Relaxed structures from a DFT study of one Pb atom on free-standing pristine monolayer 1H-WSe2

They can include metastable forms and reference structures, such as a clean host or a free molecule. Learned potentials proposed many of the starting structures, and made any amorphous part.

A slab (PbSe54W27), relaxed in r2SCAN+rVV10:
82
Lattice="14.8463 8.5715 0 -14.8463 8.5715 0 0 0 17" pbc="T T F"
Se -3.308 3.784 5.453
Se -0.001 3.786 5.474
Se 3.307 3.784 5.453
Se -8.25 6.644 5.466
Se -4.951 6.645 5.467
Se 4.949 6.644 5.466
Se 8.248 6.644 5.465
Se -1.653 6.651 5.452
Se 1.651 6.652 5.452
Se -13.192 9.495 5.453
Se -9.9 9.502 5.469
Se -6.6 9.502 5.466
Se -3.302 9.503 5.465
Se -0.001 9.5 5.468
Se 3.3 9.503 5.465
Se 6.598 9.502 5.465
Se 9.898 9.501 5.469
Se 13.19 9.495 5.453
Se -8.246 12.358 5.465
Se -4.949 12.358 5.468
Se -1.651 12.357 5.466
Se 1.649 12.357 5.466
Se 4.948 12.358 5.468
Se 8.244 12.359 5.465
Se -3.3 15.213 5.466
Se -0.001 15.214 5.468
Se 3.299 15.213 5.466
W -0.001 1.852 7.117
W -4.949 4.735 7.129
W 4.947 4.735 7.129
W -1.676 4.753 7.117
W 1.675 4.754 7.116
W -9.9 7.594 7.132
W -6.602 7.598 7.132
W -3.297 7.598 7.129
W -0.001 7.587 7.128
W 3.295 7.598 7.129
W 6.6 7.598 7.131
W 9.898 7.594 7.132
W -11.556 10.458 7.129
W -8.248 10.455 7.132
W -4.951 10.452 7.133
W -1.653 10.453 7.132
W 1.651 10.453 7.132
W 4.949 10.453 7.132
W 8.246 10.455 7.132
W 11.554 10.458 7.129
W -6.599 13.312 7.133
W -3.299 13.31 7.133
W -0.001 13.308 7.132
W 3.297 13.31 7.133
W 6.597 13.312 7.133
W -1.653 16.17 7.13
W 1.652 16.17 7.13
Se -0.001 3.787 8.749
Se -3.298 3.789 8.8
Se 3.296 3.789 8.8
Se -8.25 6.645 8.799
Se -4.949 6.643 8.794
Se -1.651 6.64 8.8
Se 1.65 6.641 8.799
Se 4.947 6.644 8.794
Se 8.248 6.645 8.799
Se -13.202 9.502 8.801
Se -9.903 9.504 8.795
Se -6.601 9.501 8.799
Se -3.301 9.5 8.798
Se -0.001 9.495 8.794
Se 3.299 9.5 8.798
Se 6.599 9.501 8.799
Se 9.901 9.504 8.794
Se 13.2 9.502 8.801
Se -8.249 12.359 8.798
Se -4.95 12.358 8.798
Se -1.65 12.357 8.8
Se 1.648 12.357 8.799
Se 4.948 12.358 8.798
Se 8.247 12.359 8.798
Se -3.299 15.215 8.799
Se -0.001 15.216 8.795
Se 3.297 15.215 8.799
Pb -0.018 3.757 11.548

A slab (PbSe54W27), relaxed in r2SCAN+rVV10:
82
Lattice="14.8463 8.5715 0 -14.8463 8.5715 0 0 0 17" pbc="T T F"
Se 1.648 0.953 5.473
Se -6.6 3.81 5.465
Se -3.301 3.81 5.466
Se -0.004 3.817 5.453
Se 3.301 3.817 5.454
Se 6.599 3.81 5.467
Se -8.25 6.667 5.468
Se -4.951 6.667 5.465
Se -1.652 6.669 5.465
Se 1.649 6.665 5.468
Se 4.95 6.668 5.466
Se 8.248 6.667 5.466
Se 11.547 6.667 5.468
Se -9.89 9.522 5.454
Se -6.597 9.525 5.466
Se -3.3 9.524 5.467
Se -0.001 9.523 5.466
Se 3.298 9.523 5.466
Se 6.597 9.524 5.467
Se 9.894 9.524 5.465
Se 13.188 9.522 5.453
Se -4.949 12.382 5.466
Se -1.651 12.379 5.466
Se 1.649 12.38 5.466
Se 4.948 12.379 5.465
Se -0.007 15.232 5.453
Se 3.304 15.232 5.453
W -0.026 1.919 7.117
W 3.323 1.919 7.117
W -4.952 4.763 7.131
W -1.647 4.763 7.129
W 1.648 4.753 7.129
W 4.945 4.763 7.13
W 8.249 4.763 7.132
W -9.906 7.623 7.129
W -6.599 7.621 7.132
W -3.302 7.619 7.132
W -0.003 7.619 7.132
W 3.3 7.619 7.132
W 6.599 7.619 7.133
W 9.896 7.621 7.132
W 13.203 7.624 7.129
W -8.249 10.473 7.13
W -4.949 10.478 7.133
W -1.649 10.475 7.133
W 1.649 10.474 7.132
W 4.947 10.475 7.133
W 8.247 10.478 7.133
W 11.547 10.473 7.129
W -3.299 13.332 7.132
W -0.003 13.335 7.13
W 3.301 13.335 7.129
W 6.596 13.332 7.132
W 1.648 16.162 7.117
Se -1.648 0.955 8.8
Se 1.648 0.952 8.751
Se -6.6 3.811 8.799
Se -3.3 3.809 8.794
Se -0.002 3.806 8.8
Se 3.299 3.806 8.8
Se 6.597 3.809 8.796
Se -8.254 6.669 8.795
Se -4.951 6.667 8.799
Se -1.651 6.666 8.797
Se 1.649 6.661 8.795
Se 4.949 6.666 8.798
Se 8.249 6.667 8.799
Se 11.551 6.67 8.795
Se -9.901 9.526 8.8
Se -6.6 9.525 8.798
Se -3.3 9.524 8.798
Se 0 9.523 8.799
Se 3.297 9.523 8.799
Se 6.597 9.524 8.799
Se 9.897 9.525 8.798
Se -4.949 12.382 8.799
Se -1.649 12.381 8.798
Se 1.649 12.381 8.795
Se 4.947 12.381 8.798
Se 0.002 15.239 8.8
Se 3.295 15.239 8.799
Pb 1.638 0.95 11.547

A slab (PbSe54W27), relaxed in r2SCAN+rVV10:
82
Lattice="14.8463 8.5715 0 -14.8463 8.5715 0 0 0 17" pbc="T T F"
Se 12.695 9.237 6.538
Se 1.654 6.937 6.722
Se -9.66 9.393 6.722
Se 0.057 4.066 6.819
Se -11.488 6.638 6.816
Se -8.183 6.593 6.82
Se -4.919 6.624 6.834
Se 8.15 6.611 6.824
Se -1.646 6.732 6.816
Se 4.897 6.664 6.827
Se -12.939 9.446 6.817
Se -6.528 9.466 6.817
Se -3.294 9.522 6.818
Se 6.516 9.501 6.816
Se 9.702 9.451 6.812
Se -0.031 9.618 6.82
Se 3.282 9.614 6.818
Se -8.277 12.34 6.827
Se -5.011 12.322 6.816
Se 8.238 12.339 6.821
Se -1.691 12.396 6.821
Se 1.626 12.429 6.835
Se 4.949 12.387 6.819
Se -3.461 15.106 6.811
Se -3.306 3.764 6.857
Se 3.249 3.782 6.887
Se -0.042 15.258 6.858
Pb -0.72 1.466 8.503
W 1.46 2.748 8.498
W -4.958 4.712 8.497
W 4.943 4.76 8.496
W -1.706 4.863 8.497
W 1.651 5.253 8.496
W 9.773 7.548 8.497
W -9.796 7.564 8.496
W -6.558 7.571 8.496
W -3.285 7.635 8.496
W 6.524 7.601 8.496
W 0.002 7.735 8.496
W 3.285 7.726 8.495
W -11.119 10.235 8.497
W -8.162 10.412 8.495
W -4.936 10.439 8.495
W 8.134 10.439 8.497
W 11.303 10.376 8.498
W -1.681 10.512 8.496
W 1.627 10.536 8.496
W 4.922 10.506 8.496
W -6.652 13.28 8.496
W -3.389 13.254 8.496
W 3.319 13.339 8.497
W 6.613 13.289 8.496
W -0.049 13.353 8.497
W -1.862 16.03 8.498
W 1.712 16.094 8.498
Se -3.307 3.765 10.138
Se 3.25 3.782 10.106
Se -0.042 15.257 10.138
Se 0.058 4.068 10.176
Se -11.486 6.637 10.178
Se -8.182 6.594 10.172
Se -4.92 6.625 10.158
Se 8.149 6.611 10.168
Se -1.646 6.734 10.177
Se 4.897 6.664 10.164
Se -12.936 9.446 10.179
Se -6.528 9.466 10.173
Se -3.294 9.522 10.173
Se 6.515 9.501 10.176
Se 9.7 9.45 10.182
Se -0.031 9.618 10.171
Se 3.283 9.614 10.174
Se -8.277 12.339 10.164
Se -5.011 12.321 10.176
Se 8.238 12.339 10.172
Se -1.692 12.395 10.172
Se 1.627 12.429 10.158
Se 4.949 12.387 10.174
Se -3.463 15.105 10.183
Se 1.654 6.938 10.27
Se -9.659 9.394 10.27
Se 12.69 9.234 10.462

A slab (PbSe54W27), relaxed in r2SCAN+rVV10:
82
Lattice="14.8463 8.5715 0 -14.8463 8.5715 0 0 0 17" pbc="T T F"
Se 0.435 14.917 6.126
Se -1.761 1.534 6.211
Se 1.728 1.032 6.444
Se -1.609 12.274 6.426
Se 0.05 4.013 6.509
Se -11.381 6.625 6.479
Se -9.864 9.523 6.546
Se -5.133 12.265 6.46
Se 1.757 12.267 6.508
Se 6.575 3.82 6.607
Se 3.327 3.869 6.562
Se -3.34 3.979 6.575
Se -8.199 6.636 6.58
Se -4.952 6.696 6.605
Se -1.639 6.74 6.586
Se 1.682 6.736 6.591
Se 4.966 6.679 6.619
Se -6.642 9.471 6.564
Se -3.306 9.507 6.577
Se 0.01 9.514 6.58
Se 3.352 9.506 6.601
Se 6.629 9.505 6.641
Se 5.013 12.343 6.589
Se 8.273 12.363 6.637
Se 8.271 6.687 6.712
Se 9.909 9.467 6.716
Se -3.426 15.113 6.815
Pb 13.846 8.046 7.452
W 0.053 2.091 8.1
W -13.052 7.6 8.058
W -3.372 12.992 8.057
W 0.077 13.227 8.115
W 3.317 1.928 8.179
W -3.339 2.075 8.233
W -1.627 4.844 8.237
W 1.677 4.831 8.236
W -9.854 7.607 8.216
W -5.007 10.419 8.218
W -8.256 10.458 8.243
W -1.641 10.508 8.216
W 1.68 10.453 8.242
W 3.332 13.318 8.199
W -8.23 4.763 8.273
W -4.945 4.824 8.292
W 4.941 4.771 8.274
W -6.605 7.616 8.27
W -3.295 7.641 8.266
W 3.317 7.631 8.285
W 6.566 7.613 8.32
W 0.016 7.65 8.267
W 4.973 10.468 8.286
W 8.251 10.476 8.322
W -6.617 13.295 8.284
W 9.862 7.59 8.493
W -2.342 15.051 9.107
Se 1.62 0.945 9.745
Se -1.613 1.128 9.823
Se -11.538 6.673 9.842
Se 0.134 15.135 9.827
Se 3.285 3.791 9.9
Se -3.268 3.905 9.94
Se 0.03 3.856 9.877
Se -8.254 6.67 9.932
Se -1.634 6.711 9.934
Se 1.656 6.693 9.941
Se -9.928 9.519 9.881
Se -6.625 9.513 9.93
Se 3.306 9.535 9.946
Se -3.3 9.559 9.897
Se -0.008 9.568 9.916
Se -8.273 12.342 9.935
Se -4.947 12.314 9.885
Se 1.67 12.37 9.861
Se 4.944 12.396 9.921
Se -1.642 12.509 9.907
Se -6.593 3.84 9.96
Se 4.919 6.65 9.972
Se 8.134 6.598 10.008
Se -4.946 6.713 9.955
Se 6.595 9.527 9.984
Se 9.953 9.653 9.974
Se 11.067 6.972 10.874

A slab (PbSe54W27), relaxed in r2SCAN+rVV10:
82
Lattice="14.8463 8.5715 0 -14.8463 8.5715 0 0 0 17" pbc="T T F"
Se -3.285 3.804 5.453
Se 0.019 3.804 5.453
Se 3.317 3.797 5.466
Se -8.232 6.654 5.465
Se -4.934 6.655 5.465
Se -1.633 6.652 5.468
Se 1.668 6.655 5.465
Se 4.966 6.654 5.465
Se 8.265 6.654 5.468
Se -13.172 9.509 5.453
Se -9.879 9.511 5.465
Se -6.582 9.511 5.467
Se -3.283 9.51 5.465
Se 0.016 9.509 5.465
Se 3.316 9.511 5.467
Se 6.612 9.511 5.465
Se 9.906 9.509 5.453
Se 13.213 9.511 5.473
Se -8.231 12.368 5.465
Se -4.933 12.365 5.465
Se -1.633 12.366 5.466
Se 1.667 12.365 5.465
Se 4.964 12.368 5.465
Se 8.263 12.368 5.466
Se -3.288 15.219 5.453
Se 0.022 15.219 5.453
Se 3.315 15.225 5.468
W 0.042 1.906 7.117
W -1.633 4.74 7.128
W 4.967 4.75 7.132
W -4.929 4.75 7.129
W 1.663 4.75 7.129
W -9.88 7.608 7.132
W -6.583 7.605 7.132
W -3.285 7.606 7.132
W 0.018 7.606 7.132
W 3.317 7.605 7.132
W 6.614 7.607 7.132
W 9.922 7.61 7.128
W -11.531 10.46 7.129
W -8.231 10.465 7.132
W -4.931 10.462 7.132
W -1.633 10.46 7.131
W 1.665 10.462 7.132
W 4.965 10.464 7.132
W 8.265 10.46 7.129
W 11.538 10.478 7.117
W -6.581 13.318 7.132
W -3.285 13.322 7.129
W 0.019 13.322 7.129
W 3.315 13.318 7.132
W 6.613 13.321 7.132
W -1.633 16.148 7.117
W 1.658 16.182 7.128
Se -3.284 3.793 8.8
Se 0.017 3.793 8.799
Se 3.315 3.796 8.794
Se -1.633 6.648 8.794
Se -8.233 6.653 8.799
Se -4.933 6.653 8.798
Se 1.667 6.652 8.798
Se 4.966 6.653 8.799
Se 8.269 6.656 8.794
Se -13.182 9.513 8.799
Se -9.882 9.512 8.798
Se -6.582 9.511 8.798
Se -3.282 9.509 8.799
Se 0.016 9.509 8.799
Se 3.316 9.511 8.798
Se 6.615 9.512 8.798
Se 9.916 9.513 8.799
Se 13.213 9.511 8.75
Se -8.231 12.369 8.799
Se -4.931 12.368 8.798
Se -1.633 12.368 8.794
Se 1.665 12.368 8.798
Se 4.965 12.369 8.799
Se 8.265 12.368 8.795
Se -3.28 15.226 8.799
Se 0.013 15.225 8.799
Se 3.311 15.228 8.794
Pb -1.625 0.944 11.547
